Relaxed crystal structures

LuYPd2Bi2 (P-4m2), relaxed in r2SCAN+rVV10:
{"group": "P-4m2", "cell": {"a": 4.678, "c": 6.617}, "sites": [["Y", "1a", 0, 0, 0], ["Lu", "1c", 0.5, 0.5, 0.5], ["Bi", "1b", 0.5, 0.5, 0], ["Bi", "1d", 0, 0, 0.5], ["Pd", "2g", 0, 0.5, 0.2551]]}

LuY2Pd3Bi3 (I-4m2), relaxed in r2SCAN+rVV10:
{"group": "I-4m2", "cell": {"a": 4.688, "c": 19.887}, "sites": [["Lu", "2a", 0, 0, 0], ["Y", "4e", 0, 0, 0.3336], ["Bi", "2b", 0, 0, 0.5], ["Bi", "4e", 0, 0, 0.1656], ["Pd", "4f", 0, 0.5, 0.0813], ["Pd", "2d", 0, 0.5, 0.75]]}

Lu2Sc3Pd5Bi5 (I-4m2), relaxed in r2SCAN+rVV10:
{"group": "I-4m2", "cell": {"a": 4.595, "c": 32.459}, "sites": [["Sc", "2a", 0, 0, 0], ["Sc", "4e", 0, 0, 0.2004], ["Lu", "4e", 0, 0, 0.3995], ["Bi", "2b", 0, 0, 0.5], ["Bi", "4e", 0, 0, 0.1003], ["Bi", "4e", 0, 0, 0.2989], ["Pd", "4f", 0, 0.5, 0.049], ["Pd", "4f", 0, 0.5, 0.6518], ["Pd", "2c", 0, 0.5, 0.25]]}
